Relaxed structures: P-421m BaSe3(100) on R-3m B(10-11)

2 cells of BaSe3(100) on 3 of B(10-11), with [001] along [2-31-1]; the film is strained by +4.3% and +0.3% in the plane and −2.3% along its normal. The learned potential PET-MAD placed the film on the substrate, for up to three pairs of terminations. DFT then relaxed up to 6 Å on each side of the interface, with the rest of the substrate held and the rest of the film rigid, and the same atoms of each slab alone.

The interface (144 B, 14 Ba and 42 Se atoms), relaxed in r2SCAN+rVV10:
200
Lattice="-7.344 -4.4025 0 7.344 -4.4025 0 0 0 53.76" pbc="T T F"
B -4.895 -3.325 6.719
B 0.001 -3.325 6.719
B 4.897 -3.325 6.719
B -2.446 -6.132 6.767
B 2.45 -6.132 6.767
B 0.002 -1.73 6.767
B -0.899 -6.924 7.156
B 0.896 -6.925 7.155
B -3.347 -2.522 7.156
B -1.552 -2.523 7.155
B 1.549 -2.522 7.156
B 3.344 -2.523 7.155
B -5.786 -3.996 8.014
B -4.008 -3.996 8.016
B -0.89 -3.996 8.014
B 0.888 -3.996 8.016
B 4.006 -3.996 8.014
B 5.784 -3.996 8.016
B -3.322 -5.492 8.08
B -1.572 -5.492 8.082
B 1.574 -5.492 8.08
B 3.324 -5.492 8.082
B -0.874 -1.09 8.08
B 0.876 -1.09 8.082
B -1.005 -6.967 8.947
B 1.007 -6.967 8.946
B -3.453 -2.564 8.947
B -1.441 -2.565 8.946
B 1.443 -2.564 8.947
B 3.455 -2.565 8.946
B -4.896 -3.492 9.431
B 0 -3.492 9.431
B 4.896 -3.492 9.431
B -2.448 -6.112 9.517
B 2.448 -6.112 9.517
B 0 -1.71 9.517
B 0.001 -6.441 10.553
B -4.896 -4.636 10.646
B 0 -4.636 10.646
B 4.896 -4.636 10.646
B -2.447 -2.038 10.553
B 2.449 -2.038 10.553
B -3.453 -5.583 11.13
B -1.443 -5.583 11.13
B 1.443 -5.583 11.13
B 3.453 -5.583 11.13
B -1.005 -1.181 11.13
B 1.005 -1.181 11.13
B -0.871 -7.053 11.976
B 0.871 -7.053 11.976
B -3.319 -2.65 11.976
B -1.577 -2.65 11.976
B 1.577 -2.65 11.976
B 3.319 -2.65 11.976
B -5.767 -4.156 12.056
B -4.025 -4.156 12.056
B -0.871 -4.156 12.056
B 0.871 -4.156 12.056
B 4.025 -4.156 12.056
B 5.767 -4.156 12.056
B -3.453 -5.625 12.903
B -1.443 -5.625 12.903
B 1.443 -5.625 12.903
B 3.453 -5.625 12.903
B -1.005 -1.223 12.903
B 1.005 -1.223 12.903
B 0 -6.568 13.405
B -2.448 -2.166 13.405
B 2.448 -2.166 13.405
B -4.896 -4.781 13.497
B 0 -4.781 13.497
B 4.896 -4.781 13.497
B 0 -7.682 14.643
B -2.448 -5.066 14.552
B 2.448 -5.066 14.552
B -2.448 -3.279 14.643
B 2.448 -3.279 14.643
B 0 -0.664 14.552
B -5.901 -4.222 15.145
B -3.891 -4.222 15.145
B -1.005 -4.222 15.145
B 1.005 -4.222 15.145
B 3.891 -4.222 15.145
B 5.901 -4.222 15.145
B -3.319 -5.691 15.992
B -1.577 -5.691 15.992
B 1.577 -5.691 15.992
B 3.319 -5.691 15.992
B -0.871 -1.289 15.992
B 0.871 -1.289 15.992
B -0.871 -7.197 16.072
B 0.871 -7.197 16.072
B -3.319 -2.795 16.072
B -1.577 -2.795 16.072
B 1.577 -2.795 16.072
B 3.319 -2.795 16.072
B -5.901 -4.264 16.919
B -3.891 -4.264 16.919
B -1.005 -4.264 16.919
B 1.005 -4.264 16.919
B 3.891 -4.264 16.919
B 5.901 -4.264 16.919
B -2.448 -5.205 17.438
B 2.47 -5.205 17.41
B -0.021 -0.803 17.409
B 0.007 -7.816 17.502
B -2.447 -3.435 17.505
B 2.442 -3.414 17.503
B 2.493 -6.329 18.637
B -4.82 -3.689 18.587
B -0.082 -3.69 18.577
B 4.898 -3.714 18.561
B -0.049 -1.927 18.634
B -2.448 -6.285 18.724
B 0.992 -7.268 18.998
B 1.448 -2.87 18.994
B -1.047 -7.249 19.17
B 3.495 -2.849 19.166
B -1.468 -2.835 19.344
B -3.439 -2.837 19.354
B 1.46 -5.841 19.9
B -5.81 -4.298 19.886
B 0.907 -4.294 19.882
B 0.984 -1.448 19.902
B 4.014 -4.356 20.021
B 5.775 -4.355 20.023
B 3.184 -5.816 20.145
B -0.743 -1.415 20.137
B -3.324 -5.795 20.191
B -1.58 -5.792 20.194
B -4.105 -4.294 20.175
B -0.801 -4.29 20.162
B 0.727 -7.296 20.726
B 1.716 -2.903 20.728
B -0.972 -7.311 20.946
B 3.412 -2.914 20.935
B -3.825 -2.826 21.185
B -1.083 -2.818 21.169
B 4.891 -3.72 21.3
B 2.014 -6.37 21.441
B 0.38 -3.744 21.429
B 0.436 -1.964 21.448
B -5.306 -3.774 21.452
B -2.439 -6.46 21.639
Se -2.447 -2.551 22.577
Se 0.962 -5.201 22.824
Se -6.105 -5.122 22.848
Se -2.832 -5.943 23.644
Se 2.215 -4.133 24.587
Ba 5.679 -4.615 24.652
Ba -5 -3.01 24.81
Se -1.093 -6.058 25.369
Se 1.33 -1.144 26.381
Se -2.296 -2.895 26.51
Se 1.526 -7.869 27.914
Se 5.299 -5.329 27.902
Ba 0.472 -3.948 27.851
Ba -3.225 -6.012 28.049
Se -0.264 -6.912 29.222
Se 3.408 -4.711 29.222
Se -2.221 -3.692 30.065
Se 1.451 -1.49 30.065
Ba 2.218 -7.129 31.434
Se -2.647 -5.613 31.42
Ba 5.89 -4.928 31.434
Se 1.025 -3.412 31.42
Se -0.794 -6.245 32.791
Se 2.878 -4.044 32.791
Se -6.185 -5.068 33.639
Se -2.513 -2.866 33.639
Se 1.582 -7.544 34.987
Ba -3.275 -6.034 35.01
Se 5.254 -5.343 34.987
Ba 0.397 -3.832 35.01
Se -0.264 -6.912 36.363
Se 3.408 -4.711 36.363
Se -2.221 -3.692 37.206
Se 1.451 -1.49 37.206
Ba 2.218 -7.129 38.575
Se -2.647 -5.613 38.561
Ba 5.89 -4.928 38.575
Se 1.025 -3.412 38.561
Se -0.794 -6.245 39.932
Se 2.878 -4.044 39.932
Se -6.185 -5.068 40.78
Se -2.513 -2.866 40.78
Se 1.578 -7.521 42.065
Se 5.25 -5.319 42.065
Ba -3.282 -5.98 42.192
Ba 0.39 -3.779 42.192
Se -0.28 -6.902 43.437
Se 3.392 -4.7 43.437
Se -2.13 -3.806 44.554
Se 1.542 -1.605 44.554
Ba 2.214 -7.018 45.476
Ba 5.886 -4.817 45.476
Se -2.472 -5.812 45.88
Se 1.2 -3.611 45.88
Se -0.607 -6.468 47.158
Se 3.065 -4.267 47.158

The strained slab of P-421m BaSe3(100) alone (14 Ba and 42 Se atoms), relaxed in r2SCAN+rVV10:
56
Lattice="-7.344 -4.4025 0 7.344 -4.4025 0 0 0 38.4" pbc="T T F"
Se -2.21 -3.493 7.065
Se 1.462 -1.291 7.065
Se -2.659 -5.454 8.294
Se 1.013 -3.253 8.294
Ba 2.349 -7.282 8.733
Ba 6.021 -5.081 8.733
Se -0.769 -6.18 9.648
Se 2.903 -3.979 9.648
Se -2.413 -2.961 10.765
Se 1.259 -0.76 10.765
Ba -3.151 -6.159 12.01
Ba 0.521 -3.958 12.01
Se 1.684 -7.639 12.114
Se 5.356 -5.438 12.114
Se -0.198 -7.035 13.421
Se 3.474 -4.833 13.421
Se -2.155 -3.814 14.264
Se 1.517 -1.613 14.264
Ba 2.284 -7.252 15.633
Se -2.581 -5.736 15.619
Ba 5.955 -5.05 15.633
Se 1.091 -3.535 15.619
Se -0.729 -6.368 16.99
Se 2.943 -4.167 16.99
Se -2.448 -2.989 17.838
Se 1.224 -0.788 17.838
Se 1.648 -7.667 19.186
Ba -3.209 -6.156 19.209
Se 5.32 -5.465 19.186
Ba 0.463 -3.955 19.209
Se -0.198 -7.035 20.562
Se 3.474 -4.833 20.562
Se -2.155 -3.814 21.405
Se 1.517 -1.613 21.405
Ba 2.284 -7.252 22.774
Se -2.581 -5.736 22.76
Ba 5.955 -5.05 22.774
Se 1.091 -3.535 22.76
Se -0.729 -6.368 24.131
Se 2.943 -4.167 24.131
Se -2.448 -2.989 24.979
Se 1.224 -0.788 24.979
Se 1.643 -7.643 26.264
Se 5.316 -5.442 26.264
Ba -3.217 -6.103 26.391
Ba 0.455 -3.901 26.391
Se -0.214 -7.024 27.636
Se 3.458 -4.823 27.636
Se -2.065 -3.929 28.753
Se 1.607 -1.727 28.753
Ba 2.28 -7.141 29.675
Ba 5.952 -4.939 29.675
Se -2.407 -5.934 30.079
Se 1.265 -3.733 30.079
Se -0.542 -6.591 31.357
Se 3.13 -4.389 31.357
